Relaxed crystal structures

InAlS3 (R3m), relaxed in r2SCAN+rVV10:
{"group": "R3m", "cell": {"a": 3.747, "c": 26.936}, "sites": [["In", "3a", 0, 0, 0.1746], ["Al", "3a", 0, 0, 0.6995], ["S", "3a", 0, 0, 0.0008], ["S", "3a", 0, 0, 0.7809], ["S", "3a", 0, 0, 0.5559]]}

Al2HfS4 (P-3m1), relaxed in r2SCAN+rVV10:
{"group": "P-3m1", "cell": {"a": 3.601, "c": 13.75}, "sites": [["Hf", "1a", 0, 0, 0], ["Al", "2c", 0, 0, 0.4061], ["S", "2d", "1/3", "2/3", 0.1056], ["S", "2d", "2/3", "1/3", 0.3312]]}

Al2Hf5S12 (P-3m1), relaxed in r2SCAN+rVV10:
{"group": "P-3m1", "cell": {"a": 3.62, "c": 37.257}, "sites": [["Hf", "1a", 0, 0, 0], ["Hf", "2c", 0, 0, 0.158], ["Hf", "2c", 0, 0, 0.316], ["Al", "2c", 0, 0, 0.4654], ["S", "2d", "1/3", "2/3", 0.0387], ["S", "2d", "2/3", "1/3", 0.1193], ["S", "2d", "1/3", "2/3", 0.1967], ["S", "2d", "2/3", "1/3", 0.2773], ["S", "2d", "1/3", "2/3", 0.3548], ["S", "2d", "2/3", "1/3", 0.438]]}
